Relaxed structures: amorphous Al60Y26Si14 oxynitride with 32% N

A learned potential made each cell by melting and quenching, and DFT then relaxed it at 0 K.

A cell of the glass, with its volume free (Al25N18O39Si6Y11), relaxed in r2SCAN+rVV10:
99
Lattice="10.5915 0 0 0 10.5915 0 0 0 10.5915" pbc="T T T"
N 5.557 1.525 0.026
O 9.841 7.792 0.036
O 9.274 2.905 0.086
N 3.274 5.454 0.426
O 7.833 5.934 0.427
O 7.148 8.528 0.421
Al 9.62 6.055 0.495
Al 3.714 1.69 0.756
Y 5.285 4.519 0.89
Y 1.756 3.917 1.053
O 2.873 8.201 1.105
Al 1.531 9.847 1.21
Al 4.142 9.358 1.26
Y 7.848 2.258 1.512
Al 7.003 7.147 1.535
O 0.223 0.56 1.558
O 0.331 5.729 1.576
Y 9.052 9.384 1.584
O 7.15 0.171 1.674
Al 3.541 6.697 1.672
N 3.097 0.177 1.828
N 3.708 3.133 1.881
O 5.335 6.584 1.971
O 0.537 8.77 2.219
Al 0.891 7.115 2.48
O 5.35 9.119 2.5
N 8.319 7.539 2.742
O 0.465 3.092 2.765
N 6.447 3.595 2.777
O 2.477 6.602 3.085
Al 6.21 10.516 3.127
Al 0.164 1.358 3.177
O 8.938 1.528 3.198
Al 4.827 2.848 3.259
Si 3.317 0.305 3.593
O 4.888 1.086 3.558
N 8.801 4.885 3.939
Si 9.014 6.601 3.95
O 0.092 6.765 4.028
Al 10.429 4.076 4.067
N 2.184 1.464 4.188
Si 7.187 4.302 4.155
Y 5.262 7.972 4.4
N 3.483 9.499 4.535
O 7.033 10.162 4.569
O 1.496 4.608 4.718
O 10.532 0.235 4.768
O 4.177 3.557 4.822
N 6.378 5.672 4.801
Al 1.975 6.367 4.816
Al 2.454 3.12 4.987
Y 8.377 1.133 5.277
O 6.947 3.026 5.338
O 3.703 6.43 5.334
O 10.08 2.866 5.397
Al 4.788 5.124 5.469
O 8.695 7.235 5.461
Al 1.331 0.886 5.725
O 1.542 7.68 5.936
Y 10.183 8.827 6.084
Al 2.737 8.97 6.103
Al 7.278 6.515 6.206
O 6.151 7.857 6.423
N 1.78 2.549 6.698
Al 5.808 2.734 6.735
Si 0.202 3.21 6.833
O 1.641 10.2 6.858
O 5.251 4.486 7.038
O 8.887 10.415 6.973
O 0.004 4.803 7.075
O 3.851 9.007 7.463
N 4.417 2.105 7.926
N 7.494 5.804 7.876
Al 5.336 8.272 7.929
N 7.034 1.918 7.971
O 10.044 2.431 8.046
O 9.982 8.065 8.085
Al 7.779 0.231 8.234
Al 2.801 2.95 8.323
Si 5.921 5.316 8.365
Al 0.826 5.594 8.394
O 2.429 4.713 8.452
O 6.633 9.431 8.573
N 4.953 6.647 8.799
Y 3.115 10.556 8.818
Y 8.512 3.889 8.87
O 1.708 7.032 8.99
Si 5.712 2.301 9.115
Y 8.093 7.654 9.149
N 6.092 3.989 9.449
Al 3.249 6.136 9.351
Al 0.533 8.306 9.416
O 10.17 5.297 9.594
O 8.372 0.127 9.941
Y 0 1.242 9.931
N 1.254 9.868 9.947
N 2.333 2.112 9.979
O 4.718 9.656 10.251
Al 6.482 10.217 10.529

A cell of the glass, with its volume free (Al26N19O39Si6Y11), relaxed in r2SCAN+rVV10:
101
Lattice="10.5342 0 0 0 10.5342 0 0 0 10.5342" pbc="T T T"
Si 1.856 3.628 0.044
Al 8.501 5.926 0.076
Al 1.522 0.777 0.243
O 0.71 2.413 0.314
N 1.538 5.134 0.639
O 5.997 7.699 0.92
Y 4.669 1.605 1.032
O 3.119 3.089 0.969
O 1.328 8.688 0.994
O 9.098 9.79 0.954
Si 3.083 8.386 1.115
O 5.859 3.758 1.262
O 9.046 2.837 1.443
Al 5.951 9.462 1.541
N 4.02 9.742 1.692
Y 3.685 5.152 1.862
N 8.481 6.07 1.86
Y 0.33 6.444 1.909
O 1.335 0.5 2.036
O 6.445 0.705 2.115
Al 6.981 7.019 2.314
N 2.907 7.227 2.365
Y 7.842 4.125 2.711
Al 1.118 9.418 2.738
Al 8.839 9.46 2.698
Y 10.522 2.184 2.912
N 7.158 8.773 2.937
O 5.859 5.899 3.087
N 10.244 8.421 3.261
Al 3.649 10.242 3.43
O 9.183 0.467 3.614
N 4.362 1.326 3.68
Al 6.261 1.405 3.711
N 3.646 4.116 3.897
O 1.023 5.176 3.891
O 9.542 3.707 4.032
Al 3.387 7.775 4.008
O 6.543 3.064 4.128
O 4.647 9.007 4.238
N 2.156 9.338 4.371
Si 3.597 2.517 4.543
Al 6.353 9.095 4.541
Si 2.107 4.232 4.629
N 1.853 2.5 4.779
O 8.407 5.93 4.872
Y 5.566 4.891 4.968
Al 10.01 5.155 5.036
Al 0.068 8.36 5.056
N 6.735 0.334 5.221
Al 8.677 0.36 5.297
O 3.7 6.636 5.283
N 0.421 6.799 5.945
N 6.544 7.971 5.928
O 4.468 2.708 6.047
Al 8.238 7.242 5.983
O 9.318 1.713 6.195
O 2.305 4.647 6.223
N 9.274 9.229 6.162
Al 2.594 9.722 6.203
Al 5.354 1.136 6.284
Al 2.214 6.531 6.386
O 10.137 4.205 6.635
O 3.915 0.237 6.698
Al 4.976 7.384 6.816
O 1.204 0.037 6.97
Y 1.246 2.285 7.077
Si 9.082 3.031 7.155
N 5.416 5.613 7.183
N 3.193 8.251 7.16
N 7.538 3.545 7.5
O 8.365 6.553 7.613
Y 7.25 9.377 7.554
O 6.124 0.87 7.89
Al 7.081 5.329 7.934
Al 10.456 9.773 7.931
Y 3.787 4.4 8.024
O 2.193 6.058 8.196
O 9.994 2.467 8.436
Y 10.446 6.007 8.362
O 5.689 8.119 8.463
Al 6.833 2.314 8.632
Al 2.396 7.716 8.736
O 0.68 8.257 8.651
O 2.124 3.3 8.949
Y 4.325 9.988 8.887
O 8.858 9.667 8.959
O 5.437 3.151 9.352
O 0.485 10.475 9.661
O 9.379 4.603 9.792
N 6.853 5.644 9.78
O 7.99 1.765 9.855
Al 5.322 7.093 9.93
O 3.152 0.773 10.084
N 3.575 8.037 10.067
Al 9.497 2.871 10.226
O 4.429 5.4 10.179
Al 8.021 0.063 10.328
O 9.737 7.193 10.323
Al 10.327 8.894 10.319
Si 5.792 4.455 10.351
O 6.274 10.18 10.354

A cell of the glass, with its volume free (Al25N18O39Si6Y11), relaxed in r2SCAN+rVV10:
99
Lattice="10.6422 0 0 0 10.6422 0 0 0 10.6422" pbc="T T T"
O 2.58 0.214 0.025
Al 5.138 7.907 0.031
Al 0.188 1.337 0.234
O 3.855 2.846 0.571
Si 2.268 7.192 0.555
Y 1.141 4.413 0.676
O 9.658 2.743 0.768
O 10.111 5.984 1.023
O 9.26 8.631 0.981
N 1.201 8.363 1.148
Si 5.865 10.461 1.286
N 5.232 8.879 1.601
O 2.776 6.051 1.683
N 6.379 3.26 1.797
Y 6.746 5.835 1.751
N 10.451 0.554 1.919
Al 10.392 7.504 1.86
Al 8.955 10.074 1.935
Al 4.681 2.559 2.086
O 7.301 10.506 2.071
O 4.817 0.767 2.249
Y 3.09 9.849 2.341
Al 9.974 2.251 2.415
N 0.821 3.323 2.586
Si 7.343 3.329 3.218
O 8.073 4.822 3.152
Al 3.448 5.361 3.261
O 1.986 0.958 3.422
N 3.606 3.287 3.43
O 5.141 5.874 3.382
O 7.641 7.38 3.474
O 9.491 9.466 3.514
Si 1.973 2.616 3.614
O 10.451 6.997 3.633
Al 0.393 10.519 3.602
N 8.707 2.4 3.667
Y 6.099 9.078 3.921
O 1.492 9.118 3.973
Y 10.243 4.655 4.165
Al 9.07 7.97 4.316
O 4.012 9.455 4.361
N 2.076 5.665 4.489
O 6.336 3.433 4.56
Al 1.382 7.336 4.662
O 7.231 0.096 4.888
Al 8.623 1.201 5.036
Al 4.693 2.981 4.952
Y 6.751 5.898 5.08
O 10.329 0.6 5.166
N 1.359 3.022 5.159
Al 2.65 9.488 5.452
O 8.806 5.013 5.687
O 6.349 7.892 5.721
O 4.797 1.478 5.908
Al 2.272 4.424 5.872
O 9.343 8.076 6
O 4.062 4.13 6.089
Al 6.445 0.888 6.245
Al 0.843 1.624 6.176
N 1.87 8.007 6.295
N 2.096 0.298 6.471
O 7.839 1.963 6.499
Y 0.167 9.378 7.028
Al 3.621 0.936 7.272
Y 8.246 4.007 7.438
Y 7.584 8.38 7.442
O 6.171 10.367 7.44
N 10.458 2.246 7.587
O 8.892 10.251 7.619
N 1.947 4.402 7.713
O 7.248 6.129 7.702
Al 4.044 4.005 7.893
Y 2.389 6.728 8.129
O 4.289 5.808 8.207
Al 9.18 1.11 8.432
O 5.953 4.004 8.403
N 3.928 2.226 8.523
Si 0.686 3.452 8.488
O 3.776 10.069 8.465
Al 5.95 5.773 8.853
O 1.254 9.157 9.028
Al 5.534 10.048 8.974
N 10.08 4.505 9.141
O 9.686 7.696 9.185
O 6.074 8.404 9.25
O 8.111 2.358 9.255
Si 2.715 9.571 9.632
O 10.01 0.157 9.872
N 1.263 2.575 9.949
Al 9.512 6.104 9.932
Al 2.955 1.918 10.029
Y 5.915 2.58 10.065
O 1.601 6.194 10.086
Al 8.838 3.646 10.232
N 3.368 8.106 10.212
Al 10.442 8.983 10.226
N 5.853 0.423 10.383
O 7.949 5.159 10.412
O 5.575 6.206 10.576

A cell of the glass, with its volume free (Al25N18O39Si6Y11), relaxed in r2SCAN+rVV10:
99
Lattice="10.6309 0 0 0 10.6309 0 0 0 10.6309" pbc="T T T"
N 5.108 8.679 0.085
O 0.264 10.573 0.078
Y 2.016 2.992 0.166
N 2.084 8.348 0.41
Al 6.648 9.551 0.502
O 3.928 3.788 0.637
Si 8.784 7.338 0.62
Al 3.588 9.423 0.607
O 6.677 4.243 0.723
O 10.518 3.093 0.793
Y 3.158 6.01 0.929
Al 6.315 5.884 1.149
Y 8.355 2.968 1.159
N 8.875 0.773 1.454
Al 5.303 3.58 1.712
O 10.113 7.506 1.672
O 1.81 1.423 1.757
N 7.531 7.042 1.792
Al 0.067 0.724 1.863
Al 1.074 8.314 1.926
O 3.592 9.867 2.342
N 6.604 9.911 2.268
O 5.113 5.347 2.444
Al 0.116 3.632 2.452
N 1.777 4.39 2.541
N 6.703 2.389 2.737
Al 7.559 0.672 2.803
O 9.207 4.371 2.877
N 2.38 7.197 2.938
Al 2.355 0.335 3.022
Al 6.779 8.34 3.033
N 0.761 9.875 2.985
O 4.307 2.867 3.099
O 10.419 2.115 3.37
Si 1.857 5.748 3.611
Y 9.114 6.499 3.637
Al 3.626 8.512 3.572
Al 2.735 3.265 3.668
O 5.206 7.692 3.661
Si 5.56 2.281 4.012
Al 5.525 5.937 4.114
O 7.212 5.602 4.282
O 0.47 5.788 4.395
N 2.291 1.699 4.52
O 7.882 8.196 4.455
O 7.929 0.858 4.679
O 2.92 4.89 4.674
Y 8.199 3.596 4.766
Al 1.02 9.451 4.798
N 5.167 0.94 4.927
Al 0.477 1.719 4.942
N 2.874 9.543 4.935
O 5.979 3.424 5.122
Al 3.491 0.609 5.452
O 0.174 0.178 5.674
O 0.059 8.254 5.671
Y 8.863 9.666 5.678
O 9.012 5.4 5.923
N 5.108 5.938 5.919
Al 6.617 0.782 5.997
O 10.365 2.836 6.101
Si 3.479 5.686 6.136
O 2.508 6.979 6.143
Y 0.395 4.977 6.451
Y 7.259 6.649 6.571
O 7.041 9.981 6.903
O 3.512 0.349 7.182
O 6.951 2.04 7.19
Y 3.166 8.789 7.162
Y 5.339 3.814 7.288
N 3.059 4.653 7.401
Al 10.626 8.03 7.468
O 8.854 8.253 7.524
O 7.044 4.975 8.004
Y 10.287 1.926 8.216
N 0.598 6.47 8.163
O 1.185 9.193 8.165
O 6.277 7.908 8.386
Al 7.685 9.31 8.53
O 10.013 4.184 8.612
Al 2.391 5.906 8.585
O 9.108 0.167 8.68
Al 3.392 1.2 8.691
O 1.786 1.998 8.8
O 3.667 7.237 8.754
Al 6.689 1.637 8.912
O 4.92 2.112 8.862
Al 8.252 4.529 9.169
O 7.976 2.767 9.543
Si 0.031 5.536 9.504
Si 5.148 7.532 9.512
O 6.791 0.068 9.702
Al 1.469 9.613 9.871
O 3.063 10.556 9.904
N 1.595 5.217 10.164
N 9.122 5.903 10.244
O 5.268 6.144 10.371
N 8.31 8.774 10.395
Al 9.135 10.454 10.482

A cell of the glass, with its volume free (Al26N19O39Si6Y11), relaxed in r2SCAN+rVV10:
101
Lattice="10.8385 0 0 0 10.8385 0 0 0 10.8385" pbc="T T T"
N 7.5 4.202 0.055
N 1.576 6.23 0.091
N 0.585 0.229 0.274
Al 9.881 9.863 0.305
O 7.043 1.385 0.518
Al 8.081 5.917 0.543
Al 5.069 6.213 0.564
Al 2.837 7.414 0.616
Si 5.418 1.344 0.851
Y 2.829 4.082 0.909
O 2.769 9.121 0.896
Al 0.593 1.974 1.085
O 9.682 5.638 1.153
N 9.616 2.467 1.289
Al 0.163 6.761 1.334
N 10.749 8.569 1.42
Al 1.28 9.826 1.425
O 5.058 10.644 1.364
Al 6.396 4.103 1.541
N 6.529 6.095 1.631
O 8.751 10.319 1.58
N 4.94 2.778 1.666
O 3.711 6.354 1.795
Al 8.302 1.149 1.969
N 1.469 3.013 2.417
Y 10.285 4.142 2.826
O 6.651 0.893 3.037
O 0.571 6.09 3.003
O 1.146 10.546 3.056
O 6.931 3.486 3.171
Al 5.468 10.39 3.195
Al 5.535 2.246 3.386
Al 3.961 7.147 3.367
Y 9.897 9.645 3.42
O 8.514 5.493 3.623
O 4.17 0.728 3.712
O 9.058 0.834 3.659
O 2.399 7.825 3.68
N 5.049 8.626 3.718
Y 6.926 6.941 3.821
Y 2.609 2.28 4.104
O 4.661 5.861 4.3
Y 2.726 9.869 4.318
Si 7.871 4.214 4.391
Al 1.072 6.942 4.419
O 4.632 3.229 4.569
O 8.667 8.156 4.58
N 9.203 3.296 4.732
Si 9 1.681 5.05
Si 5.001 4.645 5.383
N 6.727 4.824 5.485
O 5.957 10.273 5.548
N 0.317 8.217 5.594
Al 5.149 8.76 5.682
O 10.304 1.071 5.838
O 1.915 6.225 5.821
O 2.177 0.658 5.899
O 1.628 3.284 5.85
O 7.758 1.409 6.091
Si 9.477 8.053 6.071
O 6.072 7.386 6.288
N 3.392 9.007 6.396
Al 0.916 1.78 6.502
Al 6.277 0.639 6.745
Al 2.299 4.737 6.669
Al 1.896 7.85 6.728
N 4.143 4.679 6.836
Al 7.197 6.052 6.755
O 8.979 9.389 6.88
N 8.842 6.741 7.051
Al 3.293 10.759 7.14
O 4.596 1.138 7.195
Y 9.318 0.538 7.922
N 0.521 1.758 8.238
O 7.003 0.189 8.315
O 6.614 5.714 8.349
Y 4.635 6.778 8.305
N 1.773 4.725 8.423
O 2.453 7.324 8.382
O 6.182 2.935 8.635
Y 4.018 2.975 8.564
Y 7.719 8.619 8.57
Al 9.442 6.05 8.734
O 5.546 8.767 8.7
O 0.074 6.929 8.756
O 2.713 10.788 8.84
Al 0.667 3.429 9.07
Si 1.448 6.228 9.196
O 8.603 1.982 9.366
O 9.936 4.338 9.37
Al 6.893 1.527 9.488
Al 6.348 4.434 9.505
Al 1.431 0.945 9.628
O 9.21 9.829 9.566
O 8.376 6.88 9.934
O 4.945 1.235 10.106
N 4.668 4.831 10.209
Y 4.321 9.816 10.151
N 1.735 2.647 10.441
Al 8.992 3.217 10.543
O 4.345 7.544 10.508

A cell of the glass, with its volume free (Al25N18O39Si6Y11), relaxed in r2SCAN+rVV10:
99
Lattice="10.6626 0 0 0 10.6626 0 0 0 10.6626" pbc="T T T"
Al 9.708 5.961 0.076
O 1.674 2.28 0.534
Al 0.012 2.921 0.546
Al 8.729 0.679 0.621
Al 1.53 8.454 0.56
O 2.684 10.07 0.62
N 2.939 4.782 0.718
Al 7.639 3.836 0.763
N 0.528 6.853 0.786
N 6.504 7.306 0.863
O 7.407 2.049 0.975
O 4.239 2.462 1.027
Si 2.827 3.23 1.343
Y 4.385 6.313 1.438
N 8.738 5.231 1.489
O 5.442 0.185 1.609
O 6.281 4.518 1.778
Y 6.862 9.362 1.921
Al 7.232 6.086 1.956
O 10.104 3.001 2.215
N 9.281 10.658 2.183
O 1.367 8.635 2.42
Y 5.781 2.251 2.642
Al 0.391 7.025 2.617
O 4.773 8.483 2.784
Y 3.377 10.134 2.768
O 2.368 3.3 2.918
Al 10.56 9.639 2.907
Al 9.662 4.557 2.955
O 9.675 8.089 3.263
N 0.38 5.557 3.634
O 4.049 1.244 3.692
O 7.236 6.721 3.658
N 4.593 6.02 3.803
Y 9.532 1.561 3.935
O 7.325 1.4 3.981
Al 1.38 4.103 4.135
Al 5.427 7.607 4.145
O 0.829 10.635 4.082
O 6.964 9.167 4.295
O 8.681 4 4.371
Al 8.35 7.941 4.407
N 5.023 3.451 4.574
Si 4.112 4.874 4.896
Y 6.794 4.862 4.989
Si 4.399 1.972 5.083
Al 7.105 0.161 5.242
N 0.309 3.082 5.283
O 2.538 4.853 5.344
O 3.098 9.899 5.328
Si 1.492 10.036 5.546
O 8.912 10.597 5.495
O 5.514 0.997 5.788
O 5.567 7.59 5.892
N 0.668 8.643 5.981
Al 9.554 4.09 6.127
O 3.199 2.178 6.173
N 8.587 7.771 6.2
Al 1.394 2.21 6.431
Y 1.487 6.683 6.445
Al 9.696 9.292 6.443
O 4.816 5.105 6.463
O 1.102 0.521 6.683
O 7.989 4.977 6.726
Al 6.919 8.301 6.749
O 10.406 5.439 7.098
O 6.77 10.013 7.055
Y 4.279 10.604 7.333
Al 5.13 6.585 7.442
Al 8.506 6.442 7.645
O 3.508 7.456 7.584
O 9.564 3.122 7.76
O 1.525 2.938 8.071
Y 3.626 3.766 8.118
O 9.366 9.786 8.109
N 6.69 7.236 8.194
Al 0.429 4.349 8.424
Al 7.74 10.437 8.52
O 2.659 10.018 8.622
O 7.483 1.496 8.651
O 4.321 1.861 8.656
N 1.875 5.662 8.688
Si 8.681 2.586 9.033
O 4.545 5.686 8.991
Si 3.193 6.656 9.016
N 9.01 7.087 9.435
O 5.174 9.943 9.382
Y 1.291 0.696 9.529
Al 9.544 8.866 9.647
O 7.844 3.837 9.7
Al 7.203 7.671 9.892
Al 3.626 9.362 9.945
N 9.743 1.719 10.121
N 0.001 4.451 10.206
Y 5.556 1.259 10.297
O 0.368 9.442 10.297
N 7.929 9.742 10.289
N 3.12 7.638 10.408
Al 1.502 5.497 10.609
